Relaxed structures: Fm-3m Al(100) on Cmmm Nb5B6(010)

5 cells of Al(100) on 4 of Nb5B6(010), with [031] along [100]; the film is strained by +4.9% and +0.2% in the plane and −2.4% along its normal. The learned potential PET-MAD placed the film on the substrate, for up to three pairs of terminations. DFT then relaxed up to 6 Å on each side of the interface, with the rest of the substrate held and the rest of the film rigid, and the same atoms of each slab alone.

The interface (Al30B48Nb40), relaxed in r2SCAN+rVV10:
118
Lattice="6.3034 0 0 0 6.5985 0 0 0 46.08" pbc="T T F"
Nb 1.574 3.298 6.566
Nb 4.726 3.298 6.566
Nb 1.574 6.598 6.566
Nb 4.726 6.598 6.566
B 3.15 1.646 7.269
B 6.301 1.646 7.269
B 3.15 4.945 7.269
B 6.301 4.945 7.269
B 1.573 1.648 8.21
B 4.725 1.648 8.21
B 1.573 4.947 8.21
B 4.725 4.947 8.21
Nb 3.148 3.298 9.11
Nb 6.3 3.298 9.11
Nb 3.148 6.597 9.11
Nb 6.3 6.597 9.11
B 1.573 1.649 10.01
B 4.724 1.649 10.01
B 1.573 4.948 10.01
B 4.724 4.948 10.01
B 3.15 1.65 10.963
B 6.302 1.65 10.963
B 3.15 4.949 10.963
B 6.302 4.949 10.963
Nb 1.576 0 11.697
Nb 4.728 0 11.697
Nb 1.576 3.299 11.697
Nb 4.728 3.299 11.697
Nb 0 1.65 13.519
Nb 3.152 1.65 13.519
Nb 0 4.949 13.519
Nb 3.152 4.949 13.519
B 1.576 0 14.269
B 4.728 0 14.269
B 1.576 3.299 14.269
B 4.728 3.299 14.269
B 0 0 15.304
B 3.152 0 15.304
B 0 3.299 15.304
B 3.152 3.299 15.304
Nb 1.576 1.65 16.054
Nb 4.728 1.65 16.054
Nb 1.576 4.949 16.054
Nb 4.728 4.949 16.054
Nb 0 0 17.876
Nb 3.152 0 17.876
Nb 0 3.299 17.876
Nb 3.152 3.299 17.876
B 1.576 1.65 18.613
B 4.728 1.65 18.613
B 1.576 4.949 18.613
B 4.728 4.949 18.613
B 0 1.65 19.574
B 3.152 1.65 19.574
B 0 4.949 19.574
B 3.152 4.949 19.574
Nb 1.576 0 20.476
Nb 4.728 0 20.476
Nb 1.576 3.299 20.476
Nb 4.728 3.299 20.476
B 0 1.65 21.378
B 3.152 1.65 21.378
B 0 4.949 21.378
B 3.152 4.949 21.378
B 1.576 1.65 22.338
B 4.728 1.65 22.338
B 1.576 4.949 22.338
B 4.728 4.949 22.338
Nb 0 0 23.072
Nb 3.152 0.002 23.073
Nb 0 3.3 23.072
Nb 3.152 3.297 23.073
Nb 1.573 1.65 24.91
Nb 4.731 1.65 24.91
Nb 1.573 4.95 24.897
Nb 4.731 4.949 24.897
B 0.001 0.003 25.697
B 3.153 0.005 25.673
B 0 3.297 25.697
B 3.151 3.296 25.673
B 1.575 0.004 26.647
B 4.732 0.004 26.647
B 1.572 3.296 26.647
B 4.729 3.297 26.647
Nb 3.152 4.95 27.408
Nb 0.001 1.651 27.516
Nb 3.152 1.65 27.452
Nb 0.001 4.95 27.453
Al 1.66 3.438 29.155
Al 4.634 3.428 29.156
Al 1.669 6.473 29.157
Al 4.647 6.462 29.156
Al 0 1.654 30.229
Al 3.154 4.957 31.46
Al 2.002 0.88 31.729
Al 4.308 2.435 31.731
Al 0.705 3.722 31.723
Al 5.604 6.188 31.724
Al 0.004 1.658 33.577
Al 5.021 4.29 33.645
Al 1.289 5.624 33.644
Al 3.81 0.304 33.663
Al 2.5 3.012 33.663
Al 1.894 0.998 35.61
Al 4.416 2.318 35.61
Al 0.634 3.638 35.61
Al 3.155 4.957 35.61
Al 5.676 6.277 35.61
Al 3.784 0.335 37.58
Al 0.002 1.655 37.58
Al 2.523 2.975 37.58
Al 5.045 4.295 37.58
Al 1.263 5.614 37.58
Al 1.893 0.995 39.571
Al 4.414 2.314 39.571
Al 0.632 3.634 39.571
Al 3.154 4.954 39.571
Al 5.675 6.274 39.571

The strained slab of Fm-3m Al(100) alone (Al30), relaxed in r2SCAN+rVV10:
30
Lattice="6.3034 0 0 0 6.5985 0 0 0 23.04" pbc="T T F"
Al 3.787 0.344 6.569
Al 0.005 1.663 6.569
Al 2.526 2.983 6.569
Al 5.047 4.303 6.569
Al 1.265 5.622 6.569
Al 1.895 1.004 8.56
Al 4.417 2.324 8.56
Al 0.635 3.643 8.56
Al 3.156 4.963 8.56
Al 5.678 6.283 8.56
Al 3.787 0.346 10.528
Al 0.005 1.665 10.528
Al 2.527 2.985 10.528
Al 5.048 4.305 10.528
Al 1.266 5.625 10.528
Al 1.897 1.007 12.51
Al 4.418 2.327 12.51
Al 0.636 3.647 12.51
Al 3.157 4.966 12.51
Al 5.679 6.286 12.51
Al 3.786 0.344 14.48
Al 0.004 1.664 14.48
Al 2.526 2.984 14.48
Al 5.047 4.303 14.48
Al 1.265 5.623 14.48
Al 1.895 1.004 16.471
Al 4.417 2.324 16.471
Al 0.635 3.643 16.471
Al 3.156 4.963 16.471
Al 5.677 6.283 16.471

The interface (Al30B48Nb40), relaxed in r2SCAN+rVV10:
118
Lattice="6.3034 0 0 0 6.5985 0 0 0 46.08" pbc="T T F"
Nb 3.15 1.648 6.571
Nb 6.301 1.648 6.571
Nb 3.15 4.948 6.571
Nb 6.301 4.948 6.571
B 1.574 3.294 7.309
B 4.726 3.294 7.309
B 1.574 6.593 7.309
B 4.726 6.593 7.309
B 3.151 3.297 8.292
B 6.302 3.297 8.292
B 3.151 6.597 8.292
B 6.302 6.597 8.292
Nb 1.577 1.647 9.049
Nb 4.729 1.647 9.049
Nb 1.577 4.946 9.049
Nb 4.729 4.946 9.049
Nb 0 0.001 10.874
Nb 3.152 0.001 10.874
Nb 0 3.3 10.874
Nb 3.152 3.3 10.874
B 1.576 1.65 11.605
B 4.728 1.65 11.605
B 1.576 4.949 11.605
B 4.728 4.949 11.605
B 0 1.65 12.565
B 3.152 1.65 12.565
B 0 4.949 12.565
B 3.152 4.949 12.565
Nb 1.576 0 13.467
Nb 4.728 0 13.467
Nb 1.576 3.299 13.467
Nb 4.728 3.299 13.467
B 0 1.65 14.369
B 3.152 1.65 14.369
B 0 4.949 14.369
B 3.152 4.949 14.369
B 1.576 1.65 15.33
B 4.728 1.65 15.33
B 1.576 4.949 15.33
B 4.728 4.949 15.33
Nb 0 0 16.067
Nb 3.152 0 16.067
Nb 0 3.299 16.067
Nb 3.152 3.299 16.067
Nb 1.576 1.65 17.889
Nb 4.728 1.65 17.889
Nb 1.576 4.949 17.889
Nb 4.728 4.949 17.889
B 0 0 18.639
B 3.152 0 18.639
B 0 3.299 18.639
B 3.152 3.299 18.639
B 1.576 0 19.674
B 4.728 0 19.674
B 1.576 3.299 19.674
B 4.728 3.299 19.674
Nb 0 1.65 20.424
Nb 3.152 1.65 20.424
Nb 0 4.949 20.424
Nb 3.152 4.949 20.424
Nb 1.576 0 22.246
Nb 4.728 0 22.246
Nb 1.576 3.299 22.246
Nb 4.728 3.299 22.246
B 0.001 1.651 22.986
B 3.151 1.651 22.986
B 0.001 4.947 22.986
B 3.151 4.948 22.986
B 1.577 1.652 23.949
B 4.728 1.653 23.946
B 1.576 4.947 23.949
B 4.728 4.946 23.946
Nb 0.003 0 24.841
Nb 3.15 0 24.841
Nb 0.002 3.3 24.851
Nb 3.151 3.299 24.851
B 1.578 1.655 25.777
B 4.73 1.66 25.757
B 1.575 4.944 25.777
B 4.727 4.939 25.757
B 0.006 1.657 26.683
B 3.151 1.659 26.683
B 0.002 4.94 26.683
B 3.148 4.942 26.683
Nb 1.577 0 27.448
Nb 4.729 0 27.401
Nb 1.577 3.3 27.512
Nb 4.729 3.299 27.458
Al 3.248 1.502 29.178
Al 6.215 1.504 29.172
Al 3.246 5.098 29.171
Al 6.21 5.095 29.176
Al 1.582 3.303 30.22
Al 4.739 0.006 31.444
Al 0.892 1.235 31.718
Al 3.589 2.528 31.72
Al 5.889 4.083 31.724
Al 2.286 5.367 31.721
Al 2.874 0.673 33.636
Al 1.589 3.303 33.573
Al 0.303 5.937 33.637
Al 5.394 1.95 33.652
Al 4.087 4.658 33.654
Al 4.741 0.005 35.597
Al 0.959 1.325 35.597
Al 3.48 2.645 35.597
Al 6.001 3.964 35.597
Al 2.219 5.284 35.597
Al 2.848 0.662 37.567
Al 5.37 1.982 37.567
Al 1.588 3.301 37.567
Al 4.109 4.621 37.567
Al 0.327 5.941 37.567
Al 4.739 0.002 39.558
Al 0.957 1.321 39.558
Al 3.479 2.641 39.558
Al 6 3.961 39.558
Al 2.218 5.28 39.558
